Relaxed crystal structures

GeAs (P-3m1), relaxed in r2SCAN+D4:
{"group": "P-3m1", "cell": {"a": 3.785, "c": 7.775}, "sites": [["Ge", "2c", 0, 0, 0.1567], ["As", "2d", "1/3", "2/3", 0.2991]]}

GeSi2As (R-3m), relaxed in r2SCAN+D4:
{"group": "R-3m", "cell": {"a": 3.812, "c": 42.007}, "sites": [["Si", "6c", 0, 0, 0.028], ["Si", "6c", 0, 0, 0.3801], ["Ge", "6c", 0, 0, 0.437], ["As", "6c", 0, 0, 0.2034]]}

GeSi2Sb (R-3m), relaxed in r2SCAN+D4:
{"group": "R-3m", "cell": {"a": 3.945, "c": 44.403}, "sites": [["Si", "6c", 0, 0, 0.0266], ["Si", "6c", 0, 0, 0.3765], ["Ge", "6c", 0, 0, 0.4302], ["Sb", "6c", 0, 0, 0.2076]]}

GeSiAs2 (P3m1), relaxed in r2SCAN+D4:
{"group": "P3m1", "cell": {"a": 3.725, "c": 7.865}, "sites": [["Ge", "1a", 0, 0, 0.1543], ["Si", "1a", 0, 0, 0.8525], ["As", "1b", "1/3", "2/3", 0.298], ["As", "1c", "2/3", "1/3", 0.7193]]}

Ge2SiAs (R-3m), relaxed in r2SCAN+D4:
{"group": "R-3m", "cell": {"a": 3.858, "c": 41.798}, "sites": [["Ge", "6c", 0, 0, 0.0294], ["Si", "6c", 0, 0, 0.382], ["Ge", "6c", 0, 0, 0.4392], ["As", "6c", 0, 0, 0.2015]]}

Ge3Si2As (R-3m), relaxed in r2SCAN+D4:
{"group": "R-3m", "cell": {"a": 3.878, "c": 60.658}, "sites": [["Ge", "6c", 0, 0, 0.0202], ["Si", "6c", 0, 0, 0.2999], ["Ge", "6c", 0, 0, 0.2604], ["Si", "6c", 0, 0, 0.4196], ["Ge", "6c", 0, 0, 0.4589], ["As", "6c", 0, 0, 0.1434]]}

Ge2SiAs (R-3m), relaxed in r2SCAN+rVV10:
{"group": "R-3m", "cell": {"a": 3.863, "c": 41.433}, "sites": [["Ge", "6c", 0, 0, 0.0297], ["Si", "6c", 0, 0, 0.3824], ["Ge", "6c", 0, 0, 0.4401], ["As", "6c", 0, 0, 0.2004]]}

Ge2SiAs (R-3m), relaxed in r2SCAN+D4:
{"group": "R-3m", "cell": {"a": 3.847, "c": 42.235}, "sites": [["Ge", "6c", 0, 0, 0.0288], ["Ge", "6c", 0, 0, 0.3829], ["Si", "6c", 0, 0, 0.4392], ["As", "6c", 0, 0, 0.2034]]}

Ge2SiAs (R-3), relaxed in r2SCAN+D4:
{"group": "R-3", "cell": {"a": 14.101, "c": 9.39}, "sites": [["As", "18f", 0.5528, 0.175, 0.1322], ["Si", "18f", 0.1565, 0.6143, 0.1221], ["Ge", "18f", 0.082, 0.3084, 0.1333], ["Ge", "18f", 0.3056, 0.2308, 0.1249]]}
